Relaxed structures: CaRuRhC2

In CaRuRhC2, one Ru atom in 5 was replaced by Mn, Pd or Ag. All runs used one cell of 25 atoms, in which the atoms and the lattice relaxed.

CaRuRhC2 (I-4m2), relaxed in PBEsol:
{"group": "I-4m2", "cell": {"a": 3.701, "c": 10.007}, "sites": [["C", "4e", 0, 0, 0.3406], ["Ca", "2a", 0, 0, 0], ["Rh", "2c", 0, 0.5, 0.25], ["Ru", "2d", 0, 0.5, 0.75]]}

CaRuRhC2 (I-4m2), relaxed in HSE06:
{"group": "I-4m2", "cell": {"a": 3.713, "c": 10.134}, "sites": [["C", "4e", 0, 0, 0.3363], ["Ca", "2a", 0, 0, 0], ["Rh", "2c", 0, 0.5, 0.25], ["Ru", "2d", 0, 0.5, 0.75]]}

Mn substituting for Ru in CaRuRhC2 (I-4m2), 1 in 5, relaxed in r2SCAN:
{"group": "I-4", "cell": {"a": 8.3, "c": 10.082}, "sites": [["C", "4f", 0, 0.5, 0.0855], ["C", "8g", 0.0923, 0.1841, 0.9135], ["C", "8g", 0.1026, 0.1997, 0.5878], ["Ca", "2d", 0, 0.5, 0.75], ["Ca", "8g", 0.0925, 0.2001, 0.2484], ["Mn", "2a", 0, 0, 0], ["Rh", "2b", 0, 0, 0.5], ["Rh", "8g", 0.0995, 0.7034, 0.9988], ["Ru", "8g", 0.0995, 0.6995, 0.5038]]}

Mn substituting for Ru in CaRuRhC2 (I-4m2), 1 in 5, relaxed in PBEsol:
{"group": "I-4", "cell": {"a": 8.255, "c": 9.95}, "sites": [["C", "4f", 0, 0.5, 0.0869], ["C", "8g", 0.0934, 0.186, 0.913], ["C", "8g", 0.1022, 0.1994, 0.5901], ["Ca", "2d", 0, 0.5, 0.75], ["Ca", "8g", 0.0932, 0.2, 0.2484], ["Mn", "2a", 0, 0, 0], ["Rh", "2b", 0, 0, 0.5], ["Rh", "8g", 0.0997, 0.7031, 0.9985], ["Ru", "8g", 0.0998, 0.6994, 0.5037]]}

Mn substituting for Ru in CaRuRhC2 (I-4m2), 1 in 5, relaxed in HSE06:
{"group": "I-4", "cell": {"a": 8.292, "c": 10.053}, "sites": [["C", "4f", 0, 0.5, 0.0828], ["C", "8g", 0.0907, 0.182, 0.9149], ["C", "8g", 0.1025, 0.2006, 0.5823], ["Ca", "2d", 0, 0.5, 0.75], ["Ca", "8g", 0.0924, 0.1991, 0.248], ["Mn", "2a", 0, 0, 0], ["Rh", "2b", 0, 0, 0.5], ["Rh", "8g", 0.0991, 0.7041, 0.9999], ["Ru", "8g", 0.0986, 0.6999, 0.5031]]}

Pd substituting for Ru in CaRuRhC2 (I-4m2), 1 in 5, relaxed in r2SCAN:
{"group": "I-4", "cell": {"a": 8.276, "c": 10.248}, "sites": [["C", "4f", 0, 0.5, 0.0975], ["C", "8g", 0.1003, 0.2, 0.5915], ["C", "8g", 0.1068, 0.2207, 0.9056], ["Ca", "2d", 0, 0.5, 0.75], ["Ca", "8g", 0.1094, 0.1995, 0.249], ["Pd", "2a", 0, 0, 0], ["Rh", "2b", 0, 0, 0.5], ["Rh", "8g", 0.1, 0.7052, 0.0025], ["Ru", "8g", 0.0955, 0.6988, 0.4965]]}

Pd substituting for Ru in CaRuRhC2 (I-4m2), 1 in 5, relaxed in PBEsol:
{"group": "I-4", "cell": {"a": 8.233, "c": 10.101}, "sites": [["C", "4f", 0, 0.5, 0.0984], ["C", "8g", 0.1006, 0.1999, 0.5927], ["C", "8g", 0.1061, 0.2185, 0.9042], ["Ca", "2d", 0, 0.5, 0.75], ["Ca", "8g", 0.108, 0.1993, 0.2492], ["Pd", "2a", 0, 0, 0], ["Rh", "2b", 0, 0, 0.5], ["Rh", "8g", 0.0999, 0.7049, 0.0024], ["Ru", "8g", 0.0958, 0.6989, 0.497]]}

Pd substituting for Ru in CaRuRhC2 (I-4m2), 1 in 5, relaxed in HSE06:
{"group": "I-4", "cell": {"a": 8.258, "c": 10.233}, "sites": [["C", "4f", 0, 0.5, 0.0962], ["C", "8g", 0.0989, 0.201, 0.5882], ["C", "8g", 0.107, 0.2214, 0.9081], ["Ca", "2d", 0, 0.5, 0.75], ["Ca", "8g", 0.111, 0.1994, 0.249], ["Pd", "2a", 0, 0, 0], ["Rh", "2b", 0, 0, 0.5], ["Rh", "8g", 0.1, 0.705, 0.003], ["Ru", "8g", 0.0952, 0.6988, 0.4956]]}

Ag substituting for Ru in CaRuRhC2 (I-4m2), 1 in 5, relaxed in r2SCAN:
{"group": "I-4", "cell": {"a": 8.268, "c": 10.379}, "sites": [["Ag", "2a", 0, 0, 0], ["C", "4f", 0, 0.5, 0.0999], ["C", "8g", 0.1026, 0.1988, 0.5916], ["C", "8g", 0.1105, 0.2311, 0.9017], ["Ca", "2d", 0, 0.5, 0.75], ["Ca", "8g", 0.1179, 0.2079, 0.2507], ["Rh", "2b", 0, 0, 0.5], ["Rh", "8g", 0.1001, 0.7078, 0.0013], ["Ru", "8g", 0.0927, 0.6977, 0.4965]]}

Ag substituting for Ru in CaRuRhC2 (I-4m2), 1 in 5, relaxed in PBEsol:
{"group": "I-4", "cell": {"a": 8.226, "c": 10.214}, "sites": [["Ag", "2a", 0, 0, 0], ["C", "4f", 0, 0.5, 0.1007], ["C", "8g", 0.1027, 0.1991, 0.5924], ["C", "8g", 0.1094, 0.2291, 0.9003], ["Ca", "2d", 0, 0.5, 0.75], ["Ca", "8g", 0.1166, 0.2057, 0.2507], ["Rh", "2b", 0, 0, 0.5], ["Rh", "8g", 0.1, 0.7073, 0.0022], ["Ru", "8g", 0.0932, 0.698, 0.4964]]}

Ag substituting for Ru in CaRuRhC2 (I-4m2), 1 in 5, relaxed in HSE06:
{"group": "I-4", "cell": {"a": 8.247, "c": 10.372}, "sites": [["Ag", "2a", 0, 0, 0], ["C", "4f", 0, 0.5, 0.0992], ["C", "8g", 0.101, 0.1997, 0.5888], ["C", "8g", 0.1112, 0.2315, 0.9044], ["Ca", "2d", 0, 0.5, 0.75], ["Ca", "8g", 0.1179, 0.2093, 0.2512], ["Rh", "2b", 0, 0, 0.5], ["Rh", "8g", 0.1002, 0.7077, 0.0006], ["Ru", "8g", 0.0924, 0.6974, 0.4959]]}
